Relaxed structures: Pbcn Mo2C(111) on I-42d SiO2(001)

2 cells of Mo2C(111) on 4 of SiO2(001), with [10-1] along [110]; the film is strained by +1.1% and −3.8% in the plane and +1.5% along its normal. The learned potential PET-MAD placed the film on the substrate, for up to three pairs of terminations. DFT then relaxed up to 6 Å on each side of the interface, with the rest of the substrate held and the rest of the film rigid, and the same atoms of each slab alone.

The strained slab of Pbcn Mo2C(111) alone (32 C and 64 Mo atoms), relaxed in r2SCAN+rVV10:
96
Lattice="4.8856 4.8856 0 -9.7713 9.7713 0 0 0 25.6" pbc="T T F"
Mo 1.009 5.436 7.061
Mo -6.319 7.879 7.061
C 0.907 3.546 7.621
Mo -1.243 3.599 7.618
C -2.882 4.917 7.583
Mo -3.686 10.928 7.618
C -1.536 10.874 7.621
C -5.324 12.245 7.583
Mo 0.696 8.267 7.838
Mo -6.632 10.71 7.838
Mo -1.534 6.385 8.147
Mo -3.977 13.714 8.147
Mo 2.928 3.676 8.44
C 4.249 5.285 8.386
Mo -4.401 6.119 8.44
C -3.08 7.728 8.386
C 0.545 6.4 8.684
C -6.784 8.843 8.684
Mo 0.744 1.862 8.871
Mo -1.699 9.19 8.871
Mo 2.681 6.491 9.02
Mo -4.648 8.934 9.02
Mo 0.345 4.581 9.615
Mo -6.984 7.024 9.615
Mo -2.459 4.395 9.855
Mo -4.902 11.724 9.855
Mo 0.177 7.439 10.431
Mo -7.152 9.882 10.431
Mo 4.549 4.721 10.582
Mo -2.78 7.164 10.582
C 1.017 1.396 10.878
C 2.246 7.467 10.856
C -1.425 8.724 10.878
C -5.083 9.91 10.856
Mo 2.374 2.958 11.115
Mo -4.955 5.401 11.115
Mo -0.602 2.594 11.467
Mo -3.045 9.923 11.467
C 0.741 4.165 11.651
C -2.904 5.407 11.669
C -6.587 6.608 11.651
C -5.347 12.736 11.669
Mo 2.125 5.7 11.935
Mo -5.203 8.143 11.935
Mo -0.853 5.448 12.158
Mo -3.296 12.777 12.158
Mo -3.083 3.594 12.681
Mo -5.526 10.923 12.681
Mo -1.089 8.258 12.935
Mo -8.417 10.701 12.935
Mo -3.337 6.399 13.451
Mo -5.78 13.727 13.451
Mo 1.005 3.705 13.676
Mo -1.438 11.033 13.676
C 2.384 5.218 13.942
C -1.284 6.452 13.933
C -4.945 7.661 13.942
C -8.612 8.894 13.933
Mo -1.142 1.889 14.16
Mo -3.585 9.218 14.16
Mo 0.763 6.45 14.5
Mo -6.566 8.893 14.5
C 0.879 1.93 14.736
C -2.764 3.117 14.713
C -1.564 9.259 14.736
C -5.207 10.445 14.713
Mo -1.412 4.651 14.958
Mo -3.854 11.979 14.958
Mo -4.376 4.392 15.148
Mo -6.819 11.721 15.148
Mo -1.685 7.456 15.736
Mo -9.013 9.899 15.736
Mo 2.753 4.809 15.975
Mo -4.575 7.252 15.975
Mo 0.408 2.884 16.568
Mo -2.035 10.212 16.568
Mo -2.534 2.669 16.749
Mo -4.977 9.997 16.749
C 2.536 2.977 16.902
C -4.792 5.42 16.902
C -1.157 4.128 17.126
C -3.599 11.457 17.126
Mo 0.203 5.671 17.234
Mo -7.126 8.114 17.234
Mo -2.693 5.471 17.389
Mo -5.135 12.799 17.389
Mo -0.033 8.467 17.794
Mo -7.361 10.91 17.794
C 2.209 5.867 17.928
C -1.323 6.917 17.943
C -5.119 8.31 17.928
C -8.652 9.36 17.943
Mo -0.553 0.851 18.03
Mo -2.995 8.179 18.03
Mo 2.136 3.983 18.537
Mo -5.193 6.426 18.537

The interface (32 C, 64 Mo, 80 O and 40 Si atoms), relaxed in r2SCAN+rVV10:
216
Lattice="4.8856 4.8856 0 -9.7713 9.7713 0 0 0 43.2" pbc="T T F"
O -2.706 3.161 6.739
O 2.179 3.161 6.739
O -7.592 8.046 6.739
O -2.706 8.046 6.739
Si -2.2 4.274 7.625
Si 2.685 4.274 7.625
Si -7.086 9.159 7.625
Si -2.2 9.159 7.625
O -0.682 4.529 8.041
O 4.204 4.529 8.041
O -5.567 9.415 8.041
O -0.682 9.414 8.041
O -3.099 5.303 8.485
O 1.787 5.303 8.485
O -7.985 10.188 8.485
O -3.099 10.188 8.485
Si -4.553 5.085 9.164
Si 0.332 5.085 9.164
Si -9.439 9.971 9.164
Si -4.553 9.971 9.164
O -0.257 1.563 9.78
O -5.143 6.449 9.78
O -0.257 6.449 9.78
O -5.143 11.335 9.78
O 0.553 3.999 10.34
O -4.333 8.884 10.34
O 0.553 8.884 10.34
O -4.333 13.77 10.34
Si 0.057 2.606 10.973
Si -4.828 7.492 10.973
Si 0.057 7.491 10.973
Si -4.828 12.377 10.973
O -1.257 2.931 11.84
O -6.142 7.817 11.84
O -1.257 7.817 11.84
O -6.142 12.702 11.84
O 1.199 1.95 11.904
O -3.686 6.836 11.904
O 1.199 6.835 11.904
O -3.686 11.721 11.904
Si -2.443 2.443 12.806
Si 2.443 2.443 12.806
Si -7.328 7.328 12.806
Si -2.443 7.328 12.806
O -2.97 3.664 13.718
O 1.916 3.664 13.718
O -1.916 6.107 13.718
O 2.97 6.107 13.718
O -7.856 8.55 13.718
O -2.97 8.55 13.718
O -6.801 10.993 13.718
O -1.916 10.993 13.718
Si -2.443 4.886 14.631
Si 2.443 4.886 14.631
Si -7.328 9.771 14.631
Si -2.443 9.771 14.631
O -1.221 4.359 15.543
O 3.664 4.358 15.543
O -3.664 5.413 15.543
O 1.221 5.413 15.543
O -6.107 9.244 15.543
O -1.221 9.244 15.543
O -8.55 10.299 15.543
O -3.664 10.299 15.543
Si 0 0 16.455
Si -4.886 4.886 16.455
Si 0 4.886 16.455
Si -4.886 9.771 16.455
O -0.527 1.221 17.367
O 0.527 3.664 17.367
O -5.413 6.107 17.367
O -0.527 6.107 17.367
O -4.358 8.55 17.367
O 0.527 8.55 17.367
O -5.413 10.993 17.367
O -4.358 13.435 17.367
Si 0 2.443 18.28
Si -4.886 7.329 18.28
Si 0 7.328 18.28
Si -4.886 12.214 18.28
O -1.244 3.099 19.065
O -3.621 6.74 19.092
O -6.146 12.719 19.14
O 1.257 6.816 19.162
O 1.175 1.944 19.252
O -6.051 7.728 19.33
O -1.184 7.742 19.276
O -3.676 11.851 19.283
Si -2.427 2.581 20.015
Si 2.381 2.607 20.098
Si -2.524 7.364 20.081
Si -7.362 7.462 20.251
O -3.069 8.777 20.652
O 1.918 3.993 20.77
O -3.001 3.835 20.854
O 3.135 6.349 20.965
O -7.646 8.824 21.074
O -6.975 11.353 21.249
O -2.298 6.348 21.316
O -2.334 11.198 21.378
Si 2.537 5.095 21.774
Si -2.362 9.655 21.804
Si -2.469 4.879 21.957
O -0.83 9.196 22.075
Si -7.182 10.005 22.086
O -1.032 4.389 22.488
O 1.277 5.659 22.628
O 3.728 4.455 22.665
O -5.763 9.81 22.82
O -3.454 4.856 23.249
O -3.178 9.306 23.193
O -8.393 10.188 23.185
Si 0.215 4.718 23.448
O -5.244 7.414 23.537
Si -0.105 9.324 23.546
O 1.036 3.277 23.771
Si -4.741 8.985 23.793
Si -4.917 14.412 23.827
O -4.485 12.903 24.321
O -0.432 7.955 24.42
Mo 0.756 1.756 25.154
Mo -5.914 6.762 25.239
Mo -1.888 9.298 25.245
Mo 1.224 4.332 25.603
Mo -1.643 1.718 25.896
Mo -4.01 12.04 25.963
C -3.053 3.377 26.156
Mo -4.342 9.143 26.234
C 3.048 4.567 26.308
Mo -1.581 4.724 26.328
C -4.266 6.995 26.309
C -5.59 10.803 26.347
Mo 0.244 7.047 26.517
Mo -7.13 9.428 26.76
Mo -4.29 4.994 26.968
C -7.142 7.335 26.991
C -1.05 8.573 27.055
C -8.34 11.079 27.054
Mo -6.693 12.359 27.08
C 0.26 5.041 27.234
Mo -2.582 7.18 27.444
Mo 4.776 4.802 27.455
Mo 0.15 2.862 27.67
Mo -2.253 10.191 27.688
Mo 2.059 5.201 28.176
Mo -5.383 7.474 28.172
Mo -2.64 3.071 28.364
Mo -5.074 10.424 28.489
Mo -3.244 12.704 28.881
Mo -0.799 5.349 28.969
Mo -0.507 8.282 29.111
Mo -7.858 10.8 29.164
C -0.863 3.305 29.458
C -2.088 6.954 29.453
C -9.388 9.409 29.452
C -3.294 10.657 29.475
Mo -3.651 5.576 29.675
Mo -6.064 12.93 29.706
Mo -0.852 1.255 30.018
Mo -3.315 8.572 30.001
C 2.477 4.782 30.22
C -4.867 7.214 30.211
C 1.234 8.413 30.196
C -6.106 10.88 30.248
Mo 0.938 3.423 30.493
Mo -1.506 10.739 30.505
Mo 1.186 6.374 30.715
Mo -6.145 8.819 30.696
Mo -1.857 3.727 31.248
Mo -4.3 11.055 31.248
Mo -1.635 6.618 31.502
Mo -8.964 9.061 31.502
Mo 0.222 8.866 32.016
Mo -7.106 11.309 32.016
Mo 2.915 4.514 32.244
Mo -4.413 6.957 32.244
C 1.414 3.132 32.532
C 0.171 6.81 32.495
C -7.158 9.253 32.495
C -1.029 10.46 32.532
Mo -0.145 1.78 32.725
Mo -2.588 9.108 32.725
Mo 0.187 4.763 33.069
Mo -7.142 7.206 33.069
C -1.384 3.417 33.263
C -2.634 7.085 33.305
C -3.827 10.745 33.263
C -5.077 14.414 33.305
Mo 1.98 6.938 33.499
Mo -5.349 9.381 33.499
Mo -2.676 5.022 33.752
Mo -5.118 12.35 33.752
Mo -0.823 7.203 34.296
Mo -8.151 9.646 34.296
Mo 1.883 2.834 34.599
Mo -0.56 10.163 34.599
Mo 3.761 5.071 35.114
Mo -3.567 7.514 35.114
Mo -0.97 3.199 35.28
Mo -3.413 10.528 35.28
Mo 0.907 5.305 35.716
C -3.707 5.485 35.686
C 2.49 6.634 35.666
Mo -6.422 7.748 35.716
C -4.839 9.077 35.666
C -6.15 12.814 35.686
Mo 1.164 8.23 35.866
Mo -6.165 10.673 35.866
Mo -1.827 5.523 36.329
Mo -4.27 12.852 36.329
C 0.779 3.323 36.383
C -1.664 10.652 36.383
Mo 0.856 1.273 36.524
C -0.3 6.909 36.489
Mo -1.587 8.602 36.524
C -7.628 9.352 36.489

The strained slab of Pbcn Mo2C(111) alone (32 C and 64 Mo atoms), relaxed in r2SCAN+rVV10:
96
Lattice="4.8856 4.8856 0 -9.7713 9.7713 0 0 0 25.6" pbc="T T F"
Mo 0.571 1.967 7.147
Mo -1.872 9.296 7.147
Mo 1.22 4.421 7.431
Mo -6.109 6.865 7.431
Mo -1.806 1.856 7.981
C -3.178 3.474 8.014
C 3.089 4.633 8.039
C -4.24 7.076 8.039
Mo -4.249 9.184 7.981
C -5.62 10.803 8.014
Mo -1.617 4.758 8.225
Mo -4.06 12.086 8.225
Mo 0.251 7.048 8.601
Mo -7.078 9.491 8.601
Mo -4.33 5.066 8.798
Mo -6.773 12.395 8.798
C -1.077 8.598 8.889
C -8.406 11.041 8.89
C 0.24 4.991 9.072
C -7.089 7.434 9.072
Mo 4.741 4.754 9.295
Mo -2.588 7.197 9.295
Mo 0.17 2.898 9.572
Mo -2.273 10.227 9.572
Mo 2.025 5.175 10.067
Mo -5.304 7.617 10.067
Mo -2.644 3.128 10.285
Mo -5.087 10.456 10.285
Mo -0.8 5.383 10.854
Mo -3.243 12.711 10.855
Mo -0.547 8.35 11
Mo -7.876 10.793 11
C -0.87 3.333 11.346
C -2.096 6.977 11.321
C -3.313 10.661 11.346
C -4.539 14.306 11.321
Mo -3.666 5.616 11.537
Mo -6.109 12.945 11.537
Mo -0.861 1.268 11.912
Mo -3.304 8.597 11.912
C 2.461 4.805 12.101
C -4.868 7.248 12.101
C 1.204 8.453 12.09
C -6.124 10.896 12.09
Mo 0.928 3.436 12.387
Mo -1.515 10.764 12.387
Mo 1.17 6.405 12.583
Mo -6.159 8.848 12.583
Mo -1.879 3.748 13.126
Mo -4.322 11.076 13.126
Mo -1.657 6.64 13.38
Mo -8.985 9.083 13.38
Mo 0.201 8.887 13.894
Mo -7.127 11.33 13.894
Mo 2.894 4.535 14.121
Mo -4.434 6.978 14.121
C 1.393 3.153 14.41
C 0.149 6.831 14.373
C -7.179 9.274 14.373
C -1.05 10.482 14.41
Mo -0.166 1.801 14.603
Mo -2.609 9.13 14.603
Mo 0.165 4.784 14.946
Mo -7.163 7.227 14.946
C -1.405 3.438 15.141
C -3.848 10.767 15.141
C -2.656 7.106 15.182
C -5.098 14.435 15.182
Mo 1.958 6.959 15.377
Mo -5.37 9.402 15.377
Mo -2.697 5.043 15.629
Mo -5.14 12.371 15.629
Mo -0.844 7.224 16.174
Mo -8.172 9.667 16.174
Mo 1.862 2.855 16.476
Mo -0.581 10.184 16.476
Mo 3.74 5.092 16.992
Mo -3.589 7.535 16.992
Mo -0.991 3.22 17.158
Mo -3.434 10.549 17.158
C 2.468 6.656 17.544
C -4.86 9.098 17.544
Mo 0.885 5.326 17.594
C -3.729 5.506 17.563
Mo -6.443 7.769 17.594
C -6.172 12.835 17.563
Mo 1.143 8.251 17.744
Mo -6.186 10.694 17.744
Mo -1.848 5.545 18.207
Mo -4.291 12.873 18.207
C 0.758 3.345 18.26
C -1.685 10.673 18.26
Mo 0.835 1.294 18.402
C -0.321 6.93 18.366
Mo -1.608 8.623 18.402
C -7.649 9.373 18.366

The interface (32 C, 64 Mo, 80 O and 40 Si atoms), relaxed in r2SCAN+rVV10:
216
Lattice="4.8856 4.8856 0 -9.7713 9.7713 0 0 0 43.2" pbc="T T F"
O -2.706 3.161 6.662
O 2.179 3.161 6.662
O -7.592 8.046 6.662
O -2.706 8.046 6.662
Si -2.2 4.274 7.549
Si 2.685 4.274 7.549
Si -7.086 9.159 7.549
Si -2.2 9.159 7.549
O -0.682 4.529 7.964
O 4.204 4.529 7.964
O -5.567 9.415 7.964
O -0.682 9.414 7.964
O -3.099 5.303 8.408
O 1.787 5.303 8.408
O -7.985 10.188 8.408
O -3.099 10.188 8.408
Si -4.553 5.085 9.087
Si 0.332 5.085 9.087
Si -9.439 9.971 9.087
Si -4.553 9.971 9.087
O -0.257 1.563 9.703
O -5.143 6.449 9.703
O -0.257 6.449 9.703
O -5.143 11.335 9.703
O 0.553 3.999 10.263
O -4.333 8.884 10.263
O 0.553 8.884 10.263
O -4.333 13.77 10.263
Si 0.057 2.606 10.896
Si -4.828 7.492 10.896
Si 0.057 7.491 10.896
Si -4.828 12.377 10.896
O 1.199 1.95 11.827
O -1.257 2.931 11.763
O -3.686 6.836 11.827
O 1.199 6.835 11.827
O -6.142 7.817 11.763
O -1.257 7.817 11.763
O -3.686 11.721 11.827
O -6.142 12.702 11.763
Si -2.443 2.443 12.729
Si 2.443 2.443 12.729
Si -7.328 7.328 12.729
Si -2.443 7.328 12.729
O -2.97 3.664 13.642
O 1.916 3.664 13.642
O -1.916 6.107 13.642
O 2.97 6.107 13.642
O -7.856 8.55 13.642
O -2.97 8.55 13.642
O -6.801 10.993 13.642
O -1.916 10.993 13.642
Si -2.443 4.886 14.554
Si 2.443 4.886 14.554
Si -7.328 9.771 14.554
Si -2.443 9.771 14.554
O -1.221 4.359 15.466
O 3.664 4.358 15.466
O -3.664 5.413 15.466
O 1.221 5.413 15.466
O -6.107 9.244 15.466
O -1.221 9.244 15.466
O -8.55 10.299 15.466
O -3.664 10.299 15.466
Si 0 0 16.378
Si -4.886 4.886 16.378
Si 0 4.886 16.378
Si -4.886 9.771 16.378
O -0.527 1.221 17.291
O 0.527 3.664 17.291
O -5.413 6.107 17.291
O -0.527 6.107 17.291
O -4.358 8.55 17.291
O 0.527 8.55 17.291
O -5.413 10.993 17.291
O -4.358 13.435 17.291
Si 0 2.443 18.203
Si -4.886 7.329 18.203
Si 0 7.328 18.203
Si -4.886 12.214 18.203
O -1.238 3.054 19.028
O -3.663 6.828 19.118
O 1.271 6.773 19.064
O -6.102 7.85 19.119
O -3.665 11.731 19.124
O -6.114 12.732 19.105
O 1.195 1.971 19.174
O -1.174 7.693 19.247
Si -2.42 2.497 19.96
Si 2.407 2.584 20.043
Si -7.386 7.502 20.024
Si -2.511 7.372 20.105
O -7.882 8.869 20.724
O -3.04 3.729 20.798
O 1.973 3.928 20.816
O -2.924 8.789 20.769
O 3.177 6.262 20.916
O -6.945 11.293 21.165
O -2.154 11.316 21.159
O -2.367 6.27 21.277
Si 2.577 5.053 21.794
Si -7.298 9.886 21.845
Si -2.316 9.865 21.804
Si -2.473 4.778 21.885
O -0.942 4.343 22.201
O -0.853 9.503 22.336
O -5.913 9.365 22.452
O 1.315 5.691 22.594
O 3.654 4.376 22.868
O -8.465 10.063 22.968
O -3.326 9.895 23.091
O -3.359 4.607 23.241
Si 0.168 4.757 23.292
O -4.461 7.428 23.305
Si -4.722 9.058 23.511
O -3.972 12.391 23.515
Si -4.621 13.887 23.626
Si -0.033 9.191 23.707
O 1.029 3.44 23.864
O -0.393 7.629 23.982
Mo -3.005 11.434 24.993
Mo 2.603 4.014 25.125
Mo -4.608 6.747 25.11
C -5.079 14.027 25.409
C 1.284 5.571 25.463
C -6.418 7.881 25.528
Mo -0.173 4.069 25.61
C -2.629 6.691 25.562
Mo -0.541 6.75 25.728
Mo 2.48 7.064 25.961
Mo -4.978 9.495 25.954
C -2.826 9.65 26.062
C -6.598 10.797 26.083
C -0.342 2.146 26.239
Mo -7.867 9.167 26.235
C 0.813 8.295 26.303
Mo -2.645 4.925 26.538
Mo -0.773 9.633 26.552
Mo -5.164 12.224 26.588
Mo 1.659 2.222 26.838
Mo 4.288 5.269 27.248
Mo -2.998 7.833 27.201
Mo 1.46 5.037 27.553
Mo -5.871 7.496 27.566
Mo -3.234 10.542 27.994
Mo -0.837 3.121 28.152
Mo 1.069 7.822 28.3
Mo -6.296 10.271 28.347
C -1.191 10.543 28.457
C 1.223 3.242 28.591
C -2.432 4.461 28.558
C -4.882 11.776 28.564
Mo -1.098 6.026 28.77
Mo -8.398 8.44 28.806
Mo -4.049 5.719 29.065
Mo -6.507 13.019 29.14
C 4.629 4.8 29.301
C -2.686 7.278 29.264
C 0.971 6.036 29.359
C -6.352 8.472 29.365
Mo 1.101 1.439 29.607
Mo -1.32 8.803 29.584
Mo -4.297 8.5 29.831
Mo 3.025 6.065 29.856
Mo 0.742 4.242 30.348
Mo -6.539 6.654 30.321
Mo -2.111 4.01 30.607
Mo -4.554 11.338 30.607
Mo 0.54 7.031 31.143
Mo -6.789 9.474 31.143
Mo -2.445 6.787 31.34
Mo -4.888 14.115 31.34
C 2.59 7.091 31.614
C -1.076 8.301 31.622
C -4.739 9.534 31.614
C -8.405 10.744 31.622
Mo -4.615 4.976 31.829
Mo -7.058 12.305 31.829
Mo -0.256 2.208 32.186
Mo -2.699 9.536 32.186
C 1.1 3.761 32.395
C -2.57 4.987 32.369
C -1.343 11.089 32.395
C -5.012 12.315 32.369
Mo 2.449 5.303 32.667
Mo -4.879 7.746 32.667
Mo -0.506 5.046 32.847
Mo -2.948 12.374 32.847
Mo -2.727 3.215 33.415
Mo -5.17 10.543 33.415
Mo -0.73 7.889 33.658
Mo -8.059 10.332 33.658
Mo -3.012 6.012 34.137
Mo -5.455 13.341 34.137
Mo 1.27 3.303 34.448
Mo -1.173 10.632 34.448
C -0.936 6.079 34.633
C -8.265 8.521 34.633
C 2.69 4.809 34.748
C -4.638 7.252 34.748
Mo -0.832 1.526 34.943
Mo -3.275 8.855 34.943
Mo 1.136 6.124 35.082
Mo -6.193 8.567 35.082
Mo -1.077 4.225 35.482
Mo -3.52 11.554 35.482
C 1.192 1.6 35.623
C -2.43 2.715 35.644
C -1.251 8.928 35.623
C -4.873 10.044 35.644
Mo -4.027 4.064 35.758
Mo -6.469 11.393 35.758
Mo -1.585 7.08 36.246
Mo -8.914 9.523 36.246
Mo 3.324 4.061 36.527
Mo -4.005 6.503 36.527

The strained slab of Pbcn Mo2C(111) alone (32 C and 64 Mo atoms), relaxed in r2SCAN+rVV10:
96
Lattice="4.8856 4.8856 0 -9.7713 9.7713 0 0 0 25.6" pbc="T T F"
Mo 2.802 4.248 7.237
C 1.102 5.541 7.174
Mo -4.527 6.691 7.237
C -6.226 7.984 7.174
C -2.467 6.611 7.267
C -4.909 13.939 7.267
Mo -0.278 4.016 7.451
Mo -2.721 11.345 7.451
Mo 2.371 7.047 7.805
Mo -4.957 9.49 7.805
C -0.365 2.114 8.013
Mo -0.54 6.723 7.976
C 0.766 8.358 7.964
Mo -7.869 9.166 7.976
C -2.808 9.442 8.013
C -6.563 10.8 7.964
Mo -2.671 4.894 8.453
Mo -5.114 12.222 8.453
Mo 1.662 2.248 8.62
Mo -0.781 9.576 8.62
Mo 4.262 5.26 9.106
Mo -3.067 7.703 9.106
Mo 1.359 5.025 9.404
Mo -5.97 7.468 9.404
Mo -0.824 3.132 9.965
Mo -3.267 10.46 9.965
Mo 1.1 7.787 10.163
Mo -6.229 10.23 10.163
C 1.227 3.205 10.425
C -1.216 10.533 10.425
C -2.427 4.436 10.455
C -4.87 11.765 10.455
Mo -1.084 6.015 10.653
Mo -8.412 8.458 10.653
Mo -4.058 5.674 10.987
Mo -6.5 13.002 10.987
C 4.63 4.793 11.169
C 0.973 6.017 11.219
C -2.698 7.236 11.169
C -6.356 8.46 11.219
Mo 1.127 1.424 11.483
Mo -1.316 8.752 11.483
Mo 3.031 6.036 11.716
Mo -4.297 8.479 11.716
Mo 0.765 4.209 12.211
Mo -6.564 6.652 12.211
Mo -2.102 3.988 12.483
Mo -4.545 11.316 12.483
Mo 0.549 7.009 13.019
Mo -6.779 9.452 13.019
Mo -2.436 6.765 13.216
Mo -4.879 14.093 13.216
C 2.599 7.069 13.49
C -1.067 8.279 13.498
C -4.729 9.511 13.49
C -8.396 10.722 13.498
Mo -4.606 4.954 13.705
Mo -7.048 12.283 13.705
Mo -0.247 2.185 14.062
Mo -2.689 9.514 14.062
C -2.56 4.965 14.245
C -5.003 12.293 14.245
C 1.109 3.739 14.271
C -1.334 11.067 14.271
Mo 2.459 5.281 14.543
Mo -4.87 7.724 14.543
Mo -0.496 5.024 14.724
Mo -2.939 12.352 14.724
Mo -2.718 3.193 15.291
Mo -5.16 10.521 15.291
Mo -0.721 7.867 15.535
Mo -8.05 10.31 15.535
Mo -3.002 5.99 16.013
Mo -5.445 13.318 16.013
Mo 1.279 3.281 16.325
Mo -1.163 10.609 16.325
C -0.927 6.056 16.509
C -8.255 8.499 16.509
C 2.7 4.787 16.624
C -4.629 7.229 16.624
Mo -0.823 1.504 16.82
Mo -3.266 8.833 16.82
Mo 1.145 6.102 16.959
Mo -6.183 8.545 16.959
Mo -1.068 4.203 17.358
Mo -3.511 11.532 17.358
C 1.201 1.578 17.5
C -2.421 2.693 17.521
C -1.242 8.906 17.5
C -4.864 10.021 17.521
Mo -4.017 4.042 17.634
Mo -6.46 11.37 17.634
Mo -1.576 7.058 18.122
Mo -8.904 9.5 18.122
Mo 3.333 4.038 18.403
Mo -3.995 6.481 18.403
